Relaxed structures from a DFT study of 1-methoxy-2-methyl-2-propanol adsorbed on α-cristobalite SiO2(101) with 4.9 single silanols per nm²

They can include metastable forms and reference structures, such as a clean host or a free molecule. Learned potentials proposed many of the starting structures, and made any amorphous part.

A slab (C5H28O66Si32), relaxed in r2SCAN+rVV10 with the first 40 atoms held:
131
Lattice="12.8567 0 0 -2.0524 12.6918 0 0 0 29" pbc="T T F"
H 7.08 2.814 5
H 3.353 5.987 5
H -0.375 9.16 5
H 8.755 12.333 5
H 1.73 0.184 5.474
H 10.859 3.357 5.474
H 7.132 6.53 5.474
H 3.405 9.703 5.474
O 5.86 1.102 6.332
O 2.133 4.275 6.332
O 11.262 7.448 6.332
O 7.535 10.621 6.332
Si 6.589 2.542 6.355
Si 2.862 5.715 6.355
Si -0.866 8.888 6.355
Si 8.264 12.061 6.355
Si 2.254 0.294 6.843
O 9.267 0.518 6.773
Si 11.383 3.467 6.843
O 5.539 3.691 6.773
Si 7.656 6.64 6.843
O 1.812 6.864 6.773
Si 3.929 9.813 6.843
O 10.941 10.037 6.773
O 0 2.816 6.898
O 9.129 5.989 6.898
O 5.402 9.162 6.898
O 1.675 12.335 6.898
Si 5.232 0.017 7.345
O 2.383 1.84 7.29
Si 1.505 3.19 7.345
O 11.512 5.013 7.29
Si 10.634 6.363 7.345
O 7.785 8.186 7.29
Si 6.907 9.536 7.345
O 4.058 11.358 7.29
O 7.806 2.577 7.414
O 4.078 5.75 7.414
O 0.351 8.923 7.414
O 9.48 12.096 7.414
Si 1.645 8.065 7.848
Si 10.783 11.24 7.85
Si 9.104 1.716 7.851
O 10.405 2.675 7.865
Si 5.377 4.893 7.855
O 6.682 5.845 7.865
O 2.953 9.014 7.866
O -0.774 12.198 7.861
O 5.266 0.658 8.824
O 1.55 3.837 8.82
O 10.617 6.994 8.835
O 6.956 10.158 8.83
O 8.911 1.117 9.34
O 1.391 7.492 9.336
O 10.618 10.674 9.35
O 5.184 4.335 9.362
O 0.06 2.174 10.192
Si 0.864 3.577 10.249
O 5.498 8.497 10.244
O 1.805 11.645 10.232
Si 4.617 0.382 10.269
O 9.198 5.365 10.323
Si 9.989 6.785 10.308
Si 6.301 9.905 10.28
O 3.582 1.575 10.616
O -0.149 4.783 10.586
O 5.272 11.118 10.582
O 8.999 7.992 10.698
Si 9.394 1.322 10.871
Si 5.642 4.534 10.903
Si 1.928 7.662 10.851
Si -1.756 10.906 10.879
O 3.397 7.015 10.968
O 10.876 0.732 11.108
O -0.289 10.283 11.133
O 9.497 2.896 11.22
O 7.113 3.914 11.151
O -1.619 12.48 11.237
Si 12.416 1.137 11.339
O 5.743 6.085 11.335
Si 4.905 7.473 11.35
O 2.066 9.217 11.267
O 5.778 0.409 11.396
O 2.014 3.562 11.389
Si 8.666 4.264 11.381
O 11.188 6.773 11.395
O 7.435 9.93 11.424
Si 1.266 10.616 11.372
Si 3.34 2.705 11.747
Si -0.367 5.891 11.747
Si 5.043 12.221 11.743
O 8.359 0.539 11.837
O 4.597 3.721 11.842
O 0.918 6.872 11.844
Si 8.796 9.14 11.846
O 10.036 10.179 11.83
O -0.235 1.857 12.794
O 4.987 8.253 12.766
O 1.511 11.304 12.832
O 8.855 4.827 12.908
O 4.704 11.468 13.148
H 0.658 1.79 13.16
O 3.008 1.999 13.179
H -0.454 4.203 13.209
H 9.759 5.035 13.184
O -0.688 5.138 13.157
H 5.02 10.558 13.23
H 2.424 11.269 13.152
H 3.337 1.102 13.309
O 8.732 8.569 13.336
H 4.901 7.678 13.56
H 8.065 7.917 13.642
H 3.195 5.25 13.703
H 7.625 5.839 13.775
H 2.486 6.839 14.091
O 7.139 6.588 14.165
C 3.105 6.028 14.469
H 5.338 4.752 14.636
O 4.379 6.579 14.783
C 5.275 5.615 15.314
H 2.642 5.602 15.365
H 7.631 4.301 15.532
C 6.658 6.238 15.474
H 5.991 8.272 15.758
C 7.591 5.223 16.118
H 8.598 5.638 16.177
H 4.899 5.266 16.286
C 6.602 7.53 16.271
H 7.609 7.933 16.387
H 7.261 4.975 17.128
H 6.174 7.355 17.259

A slab (C5H28O66Si32), relaxed in r2SCAN+rVV10 with the first 40 atoms held:
131
Lattice="12.8567 0 0 -2.0524 12.6918 0 0 0 29" pbc="T T F"
H 7.08 2.814 5
H 3.353 5.987 5
H -0.375 9.16 5
H 8.755 12.333 5
H 1.73 0.184 5.474
H 10.859 3.357 5.474
H 7.132 6.53 5.474
H 3.405 9.703 5.474
O 5.86 1.102 6.332
O 2.133 4.275 6.332
O 11.262 7.448 6.332
O 7.535 10.621 6.332
Si 6.589 2.542 6.355
Si 2.862 5.715 6.355
Si -0.866 8.888 6.355
Si 8.264 12.061 6.355
Si 2.254 0.294 6.843
O 9.267 0.518 6.773
Si 11.383 3.467 6.843
O 5.539 3.691 6.773
Si 7.656 6.64 6.843
O 1.812 6.864 6.773
Si 3.929 9.813 6.843
O 10.941 10.037 6.773
O 0 2.816 6.898
O 9.129 5.989 6.898
O 5.402 9.162 6.898
O 1.675 12.335 6.898
Si 5.232 0.017 7.345
O 2.383 1.84 7.29
Si 1.505 3.19 7.345
O 11.512 5.013 7.29
Si 10.634 6.363 7.345
O 7.785 8.186 7.29
Si 6.907 9.536 7.345
O 4.058 11.358 7.29
O 7.806 2.577 7.414
O 4.078 5.75 7.414
O 0.351 8.923 7.414
O 9.48 12.096 7.414
Si 9.108 1.721 7.85
Si 10.775 11.238 7.848
O 10.408 2.679 7.861
Si 5.377 4.889 7.851
O 6.678 5.848 7.865
Si 1.65 8.066 7.854
O 2.955 9.017 7.865
O -0.774 12.187 7.866
O 5.28 0.637 8.831
O 1.538 3.831 8.824
O 10.679 7.009 8.82
O 6.891 10.167 8.835
O 5.183 4.291 9.34
O 10.521 10.664 9.335
O 8.944 1.155 9.35
O 1.456 7.508 9.362
O 0.126 2.126 10.231
O 9.188 5.345 10.192
Si 9.992 6.748 10.249
O 1.766 11.67 10.243
Si 4.624 0.385 10.28
Si 0.887 3.555 10.269
O 5.466 8.536 10.313
Si 6.259 9.956 10.305
O 3.596 1.599 10.582
O -0.148 4.748 10.615
O 8.979 7.954 10.584
O 5.268 11.162 10.695
Si 9.423 1.386 10.88
Si 5.665 4.496 10.872
Si 1.912 7.707 10.903
Si 11.055 10.836 10.851
O -0.334 10.188 10.974
O 10.891 0.764 11.136
O 7.146 3.906 11.11
O 9.558 2.958 11.24
O 5.768 6.07 11.22
O 3.383 7.087 11.151
Si 8.687 4.309 11.341
O 2.012 9.258 11.335
O -1.663 12.391 11.267
O 5.757 0.407 11.425
Si 12.445 1.098 11.372
O 2.047 3.58 11.396
O 11.142 6.735 11.389
Si 4.936 7.439 11.377
O 7.453 9.939 11.397
Si 1.175 10.647 11.351
Si 3.366 2.702 11.743
Si -0.39 5.877 11.747
Si 8.759 9.062 11.746
O 8.359 0.655 11.829
O 4.628 3.713 11.837
O 0.867 6.894 11.841
O 10.041 10.047 11.841
Si 5.065 12.308 11.845
O -0.162 1.787 12.831
O 8.893 5.031 12.794
O 1.264 11.426 12.766
O 5.127 8.009 12.9
H 0.752 1.754 13.149
O 3.027 1.949 13.147
H 3.345 1.04 13.23
H 9.786 4.965 13.16
O -0.72 5.169 13.178
H 8.675 7.372 13.207
H 6.029 8.222 13.177
O 8.444 8.308 13.157
H -0.393 4.272 13.306
O 5.003 11.733 13.334
H -0.581 8.489 13.635
H 1.177 10.85 13.56
H 4.331 11.092 13.648
H 3.893 9.013 13.76
H -1.26 10.065 14.11
O 3.402 9.747 14.173
C -0.649 9.228 14.441
H 1.574 7.913 14.535
O 0.636 9.743 14.768
C 1.516 8.741 15.256
H -1.112 8.764 15.318
H 3.848 7.386 15.437
C 2.905 9.339 15.459
H 2.26 11.365 15.836
C 3.819 8.282 16.061
H 4.832 8.677 16.143
H 1.127 8.348 16.206
C 2.856 10.591 16.318
H 3.867 10.973 16.466
H 3.479 7.996 17.058
H 2.414 10.373 17.292

A slab (C5H28O66Si32), relaxed in r2SCAN+rVV10 with the first 40 atoms held:
131
Lattice="12.8567 0 0 -2.0524 12.6918 0 0 0 29" pbc="T T F"
H 7.08 2.814 5
H 3.353 5.987 5
H -0.375 9.16 5
H 8.755 12.333 5
H 1.73 0.184 5.474
H 10.859 3.357 5.474
H 7.132 6.53 5.474
H 3.405 9.703 5.474
O 5.86 1.102 6.332
O 2.133 4.275 6.332
O 11.262 7.448 6.332
O 7.535 10.621 6.332
Si 6.589 2.542 6.355
Si 2.862 5.715 6.355
Si -0.866 8.888 6.355
Si 8.264 12.061 6.355
Si 2.254 0.294 6.843
O 9.267 0.518 6.773
Si 11.383 3.467 6.843
O 5.539 3.691 6.773
Si 7.656 6.64 6.843
O 1.812 6.864 6.773
Si 3.929 9.813 6.843
O 10.941 10.037 6.773
O 0 2.816 6.898
O 9.129 5.989 6.898
O 5.402 9.162 6.898
O 1.675 12.335 6.898
Si 5.232 0.017 7.345
O 2.383 1.84 7.29
Si 1.505 3.19 7.345
O 11.512 5.013 7.29
Si 10.634 6.363 7.345
O 7.785 8.186 7.29
Si 6.907 9.536 7.345
O 4.058 11.358 7.29
O 7.806 2.577 7.414
O 4.078 5.75 7.414
O 0.351 8.923 7.414
O 9.48 12.096 7.414
Si 10.782 11.24 7.849
Si 9.105 1.718 7.853
O 10.407 2.674 7.865
Si 5.376 4.893 7.853
O 6.682 5.844 7.865
Si 1.646 8.065 7.85
O 2.954 9.015 7.865
O -0.774 12.196 7.862
O 5.269 0.653 8.825
O 1.543 3.829 8.824
O 10.63 6.999 8.832
O 6.951 10.146 8.838
O 1.405 7.497 9.342
O 10.608 10.669 9.346
O 8.91 1.138 9.35
O 5.166 4.332 9.354
O 0.065 2.15 10.198
O 5.485 8.464 10.225
O 1.807 11.622 10.217
Si 4.611 0.364 10.263
Si 0.863 3.558 10.255
O 9.218 5.32 10.263
Si 9.992 6.749 10.292
Si 6.293 9.869 10.283
O 3.565 1.544 10.612
O -0.152 4.76 10.6
O 5.269 11.081 10.606
O 8.981 7.939 10.69
Si 9.39 1.327 10.886
Si 5.64 4.498 10.893
Si 1.924 7.659 10.866
Si 11.091 10.884 10.877
O 3.395 7.019 11
O 10.869 0.728 11.116
O 7.117 3.881 11.092
O -0.294 10.267 11.118
Si 12.412 1.121 11.349
O 9.49 2.89 11.281
O 5.755 6.051 11.336
Si 4.913 7.439 11.348
O 2.064 9.214 11.29
O -1.64 12.452 11.255
O 5.773 0.388 11.391
O 2.015 3.539 11.392
Si 8.656 4.269 11.363
O 11.172 6.741 11.397
O 7.425 9.871 11.434
Si 1.257 10.609 11.366
Si 3.335 2.676 11.748
Si 5.039 12.204 11.745
O 8.353 0.523 11.835
O 4.602 3.677 11.822
Si -0.371 5.873 11.757
O 0.903 6.868 11.838
Si 8.796 9.089 11.833
O 10.033 10.129 11.818
O -0.238 1.838 12.804
O 8.78 4.933 12.847
O 5.058 8.166 12.792
O 1.485 11.326 12.817
H 9.656 5.233 13.124
H 0.659 1.789 13.162
O 3.014 1.952 13.172
H -0.464 4.206 13.244
O -0.688 5.142 13.174
H 2.388 11.275 13.16
O 4.7 11.48 13.166
H 3.294 1.033 13.262
O 8.749 8.506 13.328
H 5.03 10.578 13.273
H 6.395 2.267 13.361
H 5.637 7.67 13.416
H 7.004 5.934 13.601
H 8.074 7.884 13.645
H 7.925 2.668 14.183
O 6.816 6.681 14.196
C 6.832 2.683 14.267
O 6.349 4.009 14.386
H 4.425 5.596 14.689
H 6.53 2.079 15.13
H 4.507 7.203 15.439
C 6.87 4.677 15.514
H 7.969 4.662 15.491
C 6.372 6.114 15.467
C 4.852 6.17 15.511
H 6.533 4.198 16.445
H 4.485 5.752 16.45
H 8.095 6.899 16.504
H 6.698 7.985 16.467
C 7.006 6.943 16.564
H 6.69 6.585 17.545

A slab (C5H28O66Si32), relaxed in r2SCAN+rVV10 with the first 40 atoms held:
131
Lattice="12.8567 0 0 -2.0524 12.6918 0 0 0 29" pbc="T T F"
H 7.08 2.814 5
H 3.353 5.987 5
H -0.375 9.16 5
H 8.755 12.333 5
H 1.73 0.184 5.474
H 10.859 3.357 5.474
H 7.132 6.53 5.474
H 3.405 9.703 5.474
O 5.86 1.102 6.332
O 2.133 4.275 6.332
O 11.262 7.448 6.332
O 7.535 10.621 6.332
Si 6.589 2.542 6.355
Si 2.862 5.715 6.355
Si -0.866 8.888 6.355
Si 8.264 12.061 6.355
Si 2.254 0.294 6.843
O 9.267 0.518 6.773
Si 11.383 3.467 6.843
O 5.539 3.691 6.773
Si 7.656 6.64 6.843
O 1.812 6.864 6.773
Si 3.929 9.813 6.843
O 10.941 10.037 6.773
O 0 2.816 6.898
O 9.129 5.989 6.898
O 5.402 9.162 6.898
O 1.675 12.335 6.898
Si 5.232 0.017 7.345
O 2.383 1.84 7.29
Si 1.505 3.19 7.345
O 11.512 5.013 7.29
Si 10.634 6.363 7.345
O 7.785 8.186 7.29
Si 6.907 9.536 7.345
O 4.058 11.358 7.29
O 7.806 2.577 7.414
O 4.078 5.75 7.414
O 0.351 8.923 7.414
O 9.48 12.096 7.414
Si 9.109 1.721 7.849
Si 1.645 8.065 7.849
Si 10.777 11.238 7.849
O 10.409 2.678 7.862
Si 5.377 4.892 7.856
O 6.68 5.848 7.864
O 2.955 9.013 7.867
O -0.774 12.189 7.865
O 5.275 0.632 8.835
O 1.546 3.833 8.822
O 10.693 7.01 8.816
O 6.898 10.138 8.849
O 1.398 7.493 9.339
O 10.542 10.67 9.341
O 8.943 1.156 9.351
O 5.19 4.334 9.363
O 0.149 2.112 10.219
O 9.205 5.339 10.184
Si 10.009 6.744 10.242
Si 4.632 0.362 10.287
Si 0.897 3.547 10.265
Si 6.294 9.922 10.332
O 1.791 11.639 10.255
O 5.495 8.51 10.37
O 3.6 1.565 10.612
O -0.149 4.725 10.618
O 8.996 7.953 10.566
O 5.303 11.138 10.71
Si 9.44 1.387 10.876
Si 5.673 4.511 10.901
Si 1.91 7.652 10.862
Si 11.081 10.835 10.858
O 3.381 7.004 10.996
O -0.305 10.193 10.979
O 10.908 0.762 11.118
O 7.158 3.92 11.115
O 9.566 2.957 11.243
Si 8.702 4.314 11.339
O 5.764 6.069 11.332
O 2.055 9.202 11.302
O -1.639 12.391 11.278
O 5.782 0.387 11.42
Si 12.462 1.094 11.366
O 2.061 3.571 11.389
O 11.157 6.726 11.382
Si 4.884 7.42 11.396
O 7.485 9.912 11.426
Si 1.214 10.589 11.351
Si -0.385 5.859 11.749
O 8.385 0.647 11.835
Si 3.373 2.692 11.75
O 4.646 3.687 11.843
O 0.887 6.855 11.835
Si 8.805 9.038 11.754
O 10.068 10.046 11.84
Si 5.096 12.301 11.832
O -0.164 1.797 12.822
O 8.915 5.04 12.789
O 1.347 11.269 12.818
O 4.803 8.022 12.908
H 9.814 4.996 13.143
H 8.68 7.294 13.143
H 0.744 1.759 13.155
O 3.02 1.965 13.167
O -0.732 5.144 13.173
O 8.588 8.255 13.16
H 3.373 1.076 13.293
H -0.416 4.241 13.292
O 5.014 11.729 13.332
H 5.554 8.326 13.44
H 1.909 10.754 13.436
H 4.326 11.085 13.586
H 3.618 9.109 13.663
O 3.189 9.832 14.168
H 7.721 9.266 15.023
H 7.027 10.899 15.2
H 3.852 7.471 15.332
O 5.709 9.301 15.309
H 2.11 7.781 15.453
C 3.323 9.554 15.587
C 6.992 9.865 15.56
C 3.091 8.071 15.83
H 4.816 11.079 15.847
C 4.711 10 16.027
H 1.279 10.107 15.96
H 2.418 11.464 16.025
C 2.277 10.411 16.277
H 7.213 9.847 16.634
H 3.13 7.856 16.899
H 4.83 9.819 17.106
H 2.343 10.303 17.36

The free adsorbate (C5H12O2), relaxed in r2SCAN+rVV10:
19
C5H12O2
C -2.649 0.009 -0.941
O -1.369 0.531 -0.673
C -0.502 -0.448 -0.159
C 0.887 0.137 0.079
C 1.77 -0.936 0.708
C 0.819 1.378 0.952
O 1.458 0.575 -1.159
H -3.12 -0.386 -0.031
H -2.605 -0.796 -1.687
H -3.257 0.823 -1.333
H -0.42 -1.294 -0.866
H -0.897 -0.852 0.787
H 1.393 -1.243 1.685
H 1.819 -1.824 0.07
H 2.781 -0.548 0.831
H 0.385 1.139 1.924
H 0.207 2.138 0.471
H 1.823 1.774 1.103
H 1.477 -0.177 -1.759
